Relaxed structures from a DFT study of In on Al's site at the threading edge (a-type) dislocation in AlN (P63mc)

They can include metastable forms and reference structures, such as a clean host or a free molecule. Learned potentials proposed many of the starting structures, and made any amorphous part.

The defect in the dipole's cell (Al339InN340), relaxed in r2SCAN:
680
Lattice="26.4386 0 -0.0002 1.6211 26.9622 -0.0001 0 0 9.9566" pbc="T T T"
Al 26.317 19.294 0.002
Al 23.515 18.823 0.08
N 8.984 9.06 1.821
N 22.195 16.225 1.849
N 18.909 0.214 1.898
N 22.183 0.181 1.895
N 25.482 0.264 1.899
N 2.368 0.422 1.897
N 15.613 0.352 1.898
N 12.292 0.546 1.899
N 5.695 0.589 1.898
N 8.993 0.652 1.9
N 20.564 2.834 1.894
N 23.807 2.845 1.894
N 0.641 2.941 1.896
N 17.317 2.911 1.896
N 3.957 3.103 1.898
N 14.027 3.067 1.898
N 7.321 3.302 1.901
N 10.675 3.284 1.901
N 19.004 5.524 1.892
N 22.188 5.487 1.891
N 25.38 5.53 1.893
N 15.798 5.641 1.897
N 2.168 5.653 1.898
N 12.523 5.848 1.905
N 5.463 5.867 1.906
N 8.985 6.246 1.931
N 20.659 8.19 1.884
N 23.726 8.189 1.884
N 17.613 8.287 1.884
N 26.78 8.284 1.884
N 3.338 8.472 1.881
N 14.626 8.469 1.88
N 11.754 8.742 1.857
N 6.209 8.758 1.856
N 22.193 10.882 1.876
N 25.179 10.945 1.878
N 19.211 10.955 1.877
N 1.685 11.133 1.88
N 16.272 11.145 1.878
N 4.589 11.381 1.873
N 13.37 11.38 1.872
N 7.486 11.625 1.858
N 10.479 11.622 1.858
N 20.719 13.607 1.868
N 23.669 13.595 1.87
N 17.81 13.82 1.876
N 26.585 13.794 1.878
N 3.055 14.035 1.878
N 14.901 14.047 1.876
N 5.985 14.244 1.872
N 11.975 14.247 1.871
N 8.981 14.315 1.869
N 25.061 16.434 1.875
N 19.336 16.476 1.868
N 1.516 16.693 1.881
N 16.435 16.721 1.877
N 4.463 16.888 1.879
N 13.49 16.9 1.876
N 7.467 16.988 1.877
N 10.491 16.992 1.876
N 20.916 19.132 1.868
N 23.495 19.079 1.871
N 26.304 19.338 1.888
N 18.071 19.379 1.871
N 2.843 19.517 1.882
N 15.099 19.545 1.879
N 5.894 19.633 1.883
N 12.056 19.648 1.881
N 8.977 19.678 1.882
N 20.37 21.861 1.909
N 27.318 22.041 1.905
N 17.013 22.097 1.896
N 4.158 22.21 1.894
N 7.376 22.306 1.891
N 10.572 22.322 1.89
N 13.772 22.251 1.891
N 22.159 24.476 1.904
N 25.487 24.536 1.905
N 18.829 24.597 1.899
N 2.399 24.716 1.896
N 15.505 24.798 1.896
N 5.706 24.875 1.895
N 12.227 24.933 1.895
N 8.974 24.959 1.895
N 23.888 21.803 2.09
Al 22.115 20.68 2.439
Al 18.602 21.122 2.45
Al 18.927 2.02 2.474
Al 22.185 1.987 2.473
Al 25.459 2.065 2.475
Al 2.329 2.216 2.476
Al 15.645 2.156 2.474
Al 5.667 2.393 2.475
Al 12.321 2.354 2.475
Al 8.995 2.469 2.475
Al 20.587 4.632 2.476
Al 23.791 4.642 2.477
Al 0.579 4.734 2.478
Al 17.376 4.708 2.477
Al 3.854 4.891 2.48
Al 14.125 4.862 2.479
Al 7.22 5.097 2.498
Al 10.782 5.077 2.501
Al 19.104 7.32 2.48
Al 22.191 7.282 2.48
Al 25.284 7.324 2.481
Al 1.912 7.443 2.484
Al 16.049 7.434 2.482
Al 4.906 7.632 2.485
Al 13.062 7.618 2.484
Al 7.724 7.937 2.492
Al 10.234 7.922 2.49
Al 20.682 9.979 2.48
Al 23.703 9.977 2.481
Al 17.685 10.082 2.48
Al 26.707 10.077 2.482
Al 3.221 10.269 2.479
Al 14.741 10.269 2.478
Al 6.119 10.533 2.475
Al 11.843 10.522 2.473
Al 8.982 10.76 2.472
Al 19.209 12.737 2.478
Al 22.191 12.657 2.479
Al 25.178 12.724 2.481
Al 1.672 12.928 2.479
Al 16.287 12.944 2.476
Al 4.583 13.168 2.477
Al 13.377 13.17 2.475
Al 7.5 13.376 2.478
Al 10.463 13.375 2.477
Al 20.701 15.369 2.477
Al 23.677 15.353 2.482
Al 17.813 15.614 2.474
Al 26.583 15.581 2.483
Al 3.048 15.828 2.479
Al 14.909 15.843 2.475
Al 5.991 16.019 2.478
Al 11.968 16.023 2.477
Al 8.98 16.086 2.477
Al 22.182 17.952 2.473
Al 24.979 18.212 2.494
Al 19.417 18.267 2.462
Al 1.416 18.489 2.48
Al 16.533 18.519 2.473
Al 4.401 18.674 2.477
Al 13.549 18.687 2.475
Al 7.447 18.77 2.476
Al 10.509 18.774 2.475
Al 25.723 21.071 2.488
Al 2.58 21.29 2.468
Al 15.341 21.322 2.466
Al 5.795 21.416 2.472
Al 12.15 21.432 2.471
Al 8.977 21.464 2.473
Al 23.83 23.644 2.499
Al 20.469 23.664 2.459
Al 27.209 23.83 2.468
Al 17.119 23.886 2.467
Al 4.089 23.996 2.472
Al 13.835 24.042 2.471
Al 7.357 24.096 2.473
Al 10.594 24.113 2.472
Al 22.161 26.3 2.47
Al 18.859 26.406 2.47
Al 25.466 26.351 2.469
Al 2.358 26.51 2.473
Al 15.538 26.599 2.471
Al 5.682 26.67 2.473
Al 12.244 26.736 2.472
Al 8.975 26.76 2.473
N 7.693 7.844 4.343
N 10.266 7.833 4.343
N 8.981 10.73 4.33
N 22.192 17.896 4.326
N 19.408 18.225 4.342
N 18.926 2.041 4.385
N 22.187 2.008 4.384
N 25.462 2.093 4.384
N 2.331 2.247 4.386
N 15.643 2.179 4.386
N 5.671 2.421 4.391
N 12.315 2.38 4.391
N 8.995 2.492 4.391
N 20.588 4.645 4.38
N 17.38 4.721 4.382
N 23.791 4.657 4.38
N 0.576 4.753 4.382
N 3.849 4.914 4.387
N 14.129 4.88 4.387
N 7.233 5.128 4.394
N 10.762 5.111 4.394
N 19.109 7.318 4.372
N 22.191 7.284 4.373
N 25.279 7.325 4.373
N 1.897 7.437 4.371
N 16.064 7.423 4.37
N 4.873 7.607 4.364
N 13.094 7.591 4.364
N 20.679 9.97 4.368
N 23.705 9.969 4.368
N 17.679 10.065 4.367
N 26.712 10.064 4.368
N 14.736 10.247 4.367
N 3.225 10.25 4.367
N 6.123 10.504 4.355
N 11.839 10.492 4.356
N 22.19 12.643 4.363
N 19.196 12.717 4.362
N 25.189 12.708 4.365
N 1.685 12.909 4.368
N 16.272 12.92 4.366
N 4.595 13.148 4.364
N 13.363 13.147 4.363
N 7.507 13.356 4.353
N 10.454 13.354 4.353
N 20.691 15.341 4.352
N 23.687 15.328 4.356
N 17.8 15.588 4.361
N 26.589 15.564 4.368
N 3.056 15.81 4.369
N 14.898 15.822 4.366
N 5.997 16.005 4.365
N 11.959 16.008 4.363
N 8.979 16.075 4.362
N 24.966 18.19 4.366
N 1.407 18.473 4.371
N 16.536 18.5 4.367
N 4.397 18.666 4.373
N 13.55 18.678 4.37
N 7.446 18.767 4.372
N 10.508 18.77 4.371
N 18.611 21.124 4.389
N 25.727 21.084 4.425
N 2.574 21.3 4.385
N 15.35 21.329 4.383
N 5.792 21.427 4.381
N 12.154 21.44 4.379
N 8.977 21.473 4.379
N 20.471 23.691 4.386
N 23.844 23.681 4.424
N 17.119 23.909 4.384
N 27.215 23.861 4.384
N 4.09 24.021 4.385
N 7.358 24.117 4.383
N 10.594 24.131 4.382
N 13.834 24.061 4.383
N 22.161 26.322 4.387
N 18.856 26.431 4.387
N 25.472 26.385 4.384
N 2.362 26.543 4.386
N 15.534 26.626 4.387
N 5.686 26.7 4.387
N 8.977 26.784 4.386
N 12.242 26.759 4.386
N 22.083 20.706 4.454
Al 5.449 5.876 4.939
Al 12.535 5.854 4.94
Al 8.983 6.301 4.861
Al 8.983 9.001 4.942
Al 18.907 0.237 4.96
Al 22.186 0.206 4.962
Al 25.487 0.299 4.961
Al 15.61 0.377 4.96
Al 2.372 0.454 4.963
Al 5.697 0.614 4.961
Al 12.289 0.569 4.96
Al 8.993 0.673 4.96
Al 17.317 2.93 4.961
Al 20.565 2.853 4.962
Al 23.808 2.867 4.962
Al 0.642 2.967 4.961
Al 3.957 3.13 4.959
Al 14.027 3.09 4.958
Al 7.321 3.328 4.953
Al 10.674 3.31 4.953
Al 19.008 5.533 4.961
Al 22.188 5.498 4.962
Al 25.376 5.543 4.961
Al 15.809 5.648 4.957
Al 2.157 5.665 4.957
Al 20.659 8.187 4.966
Al 23.725 8.187 4.966
Al 17.616 8.279 4.966
Al 26.777 8.279 4.966
Al 3.332 8.457 4.966
Al 14.632 8.451 4.965
Al 6.214 8.722 4.956
Al 11.751 8.706 4.956
Al 19.203 10.94 4.968
Al 22.192 10.871 4.969
Al 25.186 10.932 4.97
Al 1.695 11.116 4.967
Al 16.262 11.124 4.965
Al 4.601 11.358 4.965
Al 13.358 11.355 4.963
Al 7.497 11.596 4.962
Al 10.468 11.592 4.961
Al 20.709 13.586 4.969
Al 23.675 13.576 4.972
Al 17.794 13.796 4.965
Al 26.597 13.775 4.969
Al 3.071 14.014 4.967
Al 14.885 14.024 4.964
Al 5.998 14.224 4.966
Al 11.961 14.226 4.965
Al 8.981 14.299 4.964
Al 22.191 16.195 4.972
Al 19.326 16.446 4.963
Al 25.06 16.411 4.975
Al 1.523 16.675 4.971
Al 16.428 16.699 4.965
Al 4.47 16.873 4.97
Al 13.483 16.884 4.967
Al 7.469 16.979 4.967
Al 10.488 16.982 4.967
Al 20.931 19.044 4.965
Al 23.451 19.005 5.018
Al 26.281 19.312 4.981
Al 18.098 19.351 4.97
Al 2.829 19.51 4.974
Al 15.111 19.534 4.969
Al 5.89 19.632 4.97
Al 12.06 19.645 4.968
Al 8.977 19.679 4.968
Al 20.351 21.89 4.969
Al 23.985 21.886 5.02
Al 17.018 22.112 4.962
Al 27.338 22.073 4.97
Al 4.157 22.227 4.966
Al 7.376 22.32 4.965
Al 10.574 22.333 4.964
Al 13.776 22.263 4.964
Al 22.15 24.506 4.967
Al 18.825 24.621 4.961
Al 25.513 24.586 4.968
Al 2.404 24.749 4.965
Al 15.503 24.82 4.962
Al 5.708 24.9 4.964
Al 8.976 24.978 4.963
Al 12.227 24.952 4.962
N 11.754 8.742 6.835
N 6.209 8.759 6.834
N 8.984 9.06 6.799
N 7.486 11.625 6.836
N 10.479 11.622 6.836
N 20.718 13.606 6.846
N 23.669 13.597 6.848
N 11.974 14.247 6.849
N 8.981 14.315 6.847
N 22.193 16.227 6.83
N 19.33 16.47 6.847
N 20.887 19.1 6.819
N 26.314 19.329 6.849
N 18.908 0.216 6.873
N 22.185 0.181 6.877
N 25.488 0.274 6.874
N 2.37 0.425 6.875
N 15.613 0.351 6.875
N 12.292 0.546 6.877
N 5.696 0.589 6.876
N 8.993 0.653 6.878
N 20.564 2.835 6.872
N 23.807 2.847 6.873
N 0.643 2.944 6.874
N 17.316 2.911 6.873
N 3.958 3.104 6.876
N 14.027 3.067 6.876
N 7.321 3.302 6.879
N 10.675 3.284 6.879
N 19.004 5.525 6.87
N 22.187 5.488 6.869
N 25.38 5.531 6.871
N 15.798 5.641 6.875
N 2.168 5.654 6.876
N 12.523 5.848 6.883
N 5.464 5.868 6.884
N 8.985 6.246 6.91
N 20.659 8.19 6.862
N 23.726 8.189 6.862
N 17.613 8.287 6.862
N 26.78 8.285 6.863
N 3.338 8.473 6.859
N 14.626 8.468 6.859
N 22.193 10.883 6.855
N 25.179 10.946 6.856
N 19.211 10.955 6.855
N 1.685 11.134 6.857
N 16.272 11.144 6.856
N 4.589 11.381 6.851
N 13.37 11.379 6.85
N 17.808 13.818 6.854
N 26.583 13.796 6.855
N 3.055 14.035 6.856
N 14.9 14.047 6.854
N 5.985 14.244 6.85
N 25.056 16.442 6.853
N 1.518 16.693 6.858
N 16.433 16.72 6.855
N 4.464 16.887 6.857
N 13.489 16.9 6.855
N 7.467 16.988 6.855
N 10.49 16.992 6.854
N 23.476 19.121 6.859
N 18.065 19.376 6.852
N 2.845 19.518 6.861
N 15.095 19.545 6.857
N 5.895 19.633 6.861
N 12.055 19.648 6.859
N 8.977 19.679 6.86
N 20.356 21.858 6.863
N 23.986 21.866 6.915
N 17.009 22.097 6.869
N 27.354 22.055 6.867
N 4.165 22.211 6.869
N 7.378 22.307 6.868
N 10.572 22.322 6.868
N 13.771 22.252 6.868
N 22.148 24.482 6.873
N 18.829 24.595 6.877
N 25.52 24.566 6.873
N 2.406 24.722 6.876
N 15.504 24.798 6.873
N 5.708 24.876 6.873
N 12.227 24.933 6.873
N 8.975 24.959 6.873
Al 21.973 20.654 7.34
Al 22.188 17.96 7.437
Al 24.965 18.23 7.445
Al 18.583 21.122 7.43
Al 25.775 21.073 7.409
Al 2.592 21.293 7.448
Al 15.338 21.323 7.444
Al 12.15 21.432 7.449
Al 20.469 23.664 7.44
Al 23.855 23.685 7.417
Al 27.22 23.836 7.45
Al 17.117 23.887 7.446
Al 13.834 24.042 7.449
Al 22.157 26.303 7.449
Al 18.859 26.406 7.447
Al 15.538 26.6 7.449
Al 18.926 2.021 7.451
Al 22.185 1.989 7.452
Al 25.462 2.07 7.453
Al 2.33 2.218 7.454
Al 15.645 2.156 7.452
Al 5.668 2.394 7.454
Al 12.321 2.355 7.453
Al 8.995 2.469 7.453
Al 20.586 4.632 7.455
Al 23.791 4.643 7.455
Al 0.58 4.736 7.456
Al 17.376 4.708 7.455
Al 3.854 4.892 7.459
Al 14.125 4.862 7.457
Al 7.22 5.097 7.476
Al 10.782 5.077 7.479
Al 19.104 7.32 7.459
Al 22.191 7.282 7.458
Al 25.284 7.325 7.459
Al 1.912 7.444 7.462
Al 16.049 7.434 7.46
Al 4.906 7.632 7.463
Al 13.062 7.618 7.462
Al 7.724 7.937 7.47
Al 10.234 7.922 7.468
Al 20.682 9.979 7.458
Al 23.703 9.977 7.459
Al 17.685 10.081 7.458
Al 26.707 10.077 7.459
Al 3.221 10.269 7.457
Al 14.741 10.269 7.456
Al 6.119 10.532 7.453
Al 11.843 10.522 7.452
Al 8.982 10.76 7.45
Al 19.209 12.737 7.456
Al 22.191 12.658 7.456
Al 25.178 12.726 7.458
Al 1.671 12.928 7.456
Al 16.286 12.942 7.454
Al 4.583 13.168 7.455
Al 13.377 13.17 7.453
Al 7.5 13.376 7.456
Al 10.463 13.375 7.455
Al 20.7 15.368 7.453
Al 23.677 15.356 7.457
Al 17.809 15.61 7.453
Al 26.581 15.584 7.454
Al 3.049 15.827 7.457
Al 14.907 15.842 7.453
Al 5.991 16.018 7.457
Al 11.967 16.022 7.455
Al 8.98 16.086 7.456
Al 19.402 18.255 7.45
Al 1.418 18.485 7.457
Al 16.526 18.517 7.452
Al 4.403 18.673 7.455
Al 13.547 18.687 7.453
Al 7.448 18.77 7.454
Al 10.508 18.774 7.453
Al 5.798 21.416 7.45
Al 8.978 21.464 7.451
Al 4.092 23.998 7.45
Al 7.358 24.097 7.451
Al 10.594 24.113 7.451
Al 25.478 26.365 7.453
Al 2.361 26.515 7.451
Al 5.684 26.672 7.451
Al 12.244 26.736 7.45
Al 8.975 26.76 7.451
N 1.898 7.436 9.349
N 16.064 7.424 9.349
N 4.874 7.606 9.342
N 13.094 7.592 9.343
N 7.694 7.843 9.322
N 10.267 7.833 9.322
N 20.679 9.97 9.346
N 23.705 9.968 9.346
N 17.679 10.066 9.345
N 26.713 10.062 9.346
N 3.227 10.248 9.345
N 14.736 10.248 9.345
N 6.124 10.503 9.333
N 11.839 10.493 9.334
N 8.982 10.73 9.308
N 22.19 12.642 9.341
N 19.195 12.716 9.34
N 25.191 12.705 9.343
N 1.69 12.902 9.345
N 16.272 12.921 9.344
N 4.599 13.145 9.342
N 13.364 13.147 9.342
N 7.508 13.356 9.332
N 10.455 13.354 9.331
N 20.687 15.338 9.329
N 23.689 15.323 9.334
N 26.608 15.545 9.341
N 17.801 15.59 9.341
N 3.066 15.804 9.347
N 14.898 15.822 9.345
N 6.001 16.004 9.343
N 11.96 16.008 9.342
N 8.981 16.075 9.341
N 22.184 17.891 9.299
N 25.02 18.146 9.327
N 19.419 18.233 9.331
N 16.536 18.5 9.346
N 13.55 18.678 9.349
N 7.449 18.767 9.35
N 10.509 18.77 9.349
N 21.836 20.732 9.318
N 25.871 21.02 9.32
N 23.83 23.83 9.322
N 18.922 2.049 9.362
N 22.187 2.014 9.362
N 25.465 2.098 9.363
N 2.332 2.247 9.364
N 15.641 2.182 9.364
N 5.671 2.422 9.369
N 12.315 2.381 9.369
N 8.994 2.493 9.369
N 20.588 4.647 9.358
N 17.379 4.724 9.36
N 23.791 4.659 9.358
N 0.577 4.754 9.36
N 3.849 4.914 9.365
N 14.128 4.88 9.365
N 7.233 5.128 9.372
N 10.761 5.111 9.372
N 19.109 7.318 9.35
N 22.191 7.284 9.351
N 25.279 7.325 9.351
N 1.432 18.456 9.351
N 4.407 18.665 9.351
N 18.584 21.134 9.367
N 2.594 21.302 9.368
N 15.344 21.33 9.361
N 5.797 21.427 9.36
N 12.153 21.441 9.358
N 8.979 21.473 9.357
N 20.461 23.702 9.367
N 17.114 23.912 9.363
N 27.212 23.859 9.37
N 4.092 24.022 9.364
N 7.359 24.117 9.362
N 10.594 24.131 9.361
N 13.833 24.062 9.361
N 22.146 26.349 9.366
N 18.852 26.437 9.365
N 25.482 26.402 9.368
N 2.363 26.544 9.365
N 15.532 26.627 9.365
N 5.687 26.7 9.365
N 8.977 26.784 9.365
N 12.241 26.759 9.365
Al 8.983 6.301 9.84
Al 18.899 0.249 9.94
Al 22.185 0.212 9.937
Al 25.49 0.304 9.942
Al 15.607 0.38 9.939
Al 2.372 0.455 9.941
Al 5.697 0.614 9.939
Al 12.288 0.57 9.938
Al 8.993 0.673 9.938
Al 17.314 2.934 9.939
Al 20.564 2.855 9.94
Al 23.809 2.869 9.94
Al 0.643 2.969 9.94
Al 3.957 3.13 9.938
Al 14.026 3.091 9.937
Al 7.321 3.328 9.931
Al 10.673 3.311 9.931
Al 19.008 5.534 9.939
Al 22.188 5.498 9.94
Al 25.376 5.543 9.939
Al 15.808 5.649 9.935
Al 2.158 5.665 9.935
Al 5.449 5.875 9.918
Al 12.535 5.855 9.918
Al 20.659 8.187 9.944
Al 23.725 8.187 9.944
Al 17.616 8.279 9.944
Al 26.778 8.278 9.945
Al 3.332 8.456 9.944
Al 14.632 8.452 9.943
Al 6.214 8.722 9.935
Al 11.751 8.707 9.934
Al 8.983 9.001 9.92
Al 19.203 10.94 9.946
Al 22.192 10.87 9.947
Al 25.186 10.93 9.948
Al 1.697 11.111 9.946
Al 16.262 11.125 9.944
Al 4.603 11.356 9.943
Al 13.358 11.355 9.942
Al 7.498 11.595 9.94
Al 10.468 11.592 9.939
Al 20.708 13.584 9.948
Al 17.795 13.798 9.943
Al 26.604 13.763 9.948
Al 3.074 14.01 9.945
Al 14.885 14.024 9.943
Al 6 14.223 9.944
Al 11.962 14.226 9.943
Al 8.982 14.299 9.942
Al 22.186 16.182 9.948
Al 19.328 16.452 9.942
Al 1.534 16.665 9.949
Al 16.428 16.7 9.944
Al 4.475 16.872 9.948
Al 13.484 16.884 9.946
Al 7.472 16.979 9.946
Al 10.489 16.982 9.945
Al 18.097 19.357 9.946
Al 15.111 19.535 9.947
Al 5.895 19.633 9.948
Al 12.06 19.645 9.946
Al 8.979 19.679 9.946
In 23.845 21.771 9.875
Al 17.01 22.115 9.944
Al 4.165 22.228 9.947
Al 7.379 22.321 9.944
Al 10.574 22.334 9.943
Al 13.774 22.264 9.943
Al 22.142 24.539 9.938
Al 18.822 24.627 9.939
Al 25.501 24.598 9.943
Al 2.403 24.749 9.943
Al 15.501 24.822 9.94
Al 5.709 24.901 9.943
Al 8.976 24.979 9.941
Al 12.227 24.953 9.941
Al 23.676 13.57 9.951
Al 25.084 16.373 9.952
Al 20.944 19.077 9.953
Al 2.842 19.508 9.95
Al 20.325 21.891 9.953
Al 27.352 22.063 9.95
